Relaxed structures: Co6N

In Co6N, the spins of the Co atoms were started parallel, alternating in sign from one plane of Co to the next, or absent. The atoms, the lattice and the sizes of the moments relaxed in each state.

Co6N (P-31m), spins ferromagnetic, relaxed in PBEsol (VASP):
{"group": "P-31m", "cell": {"a": 4.367, "c": 4.146}, "sites": [["Co", "6k", 0, 0.3417, 0.2597], ["N", "1a", 0, 0, 0]]}

Co6N (P-31m), spins alternating (0001) planes, relaxed in PBEsol (VASP):
{"group": "P-31m", "cell": {"a": 4.309, "c": 4.18}, "sites": [["Co", "6k", 0, 0.3409, 0.7401], ["N", "1a", 0, 0, 0]]}

Co6N (P-31m), no spin, relaxed in PBEsol (VASP):
{"group": "P-31m", "cell": {"a": 4.28, "c": 4.201}, "sites": [["Co", "6k", 0, 0.3402, 0.2611], ["N", "1a", 0, 0, 0]]}
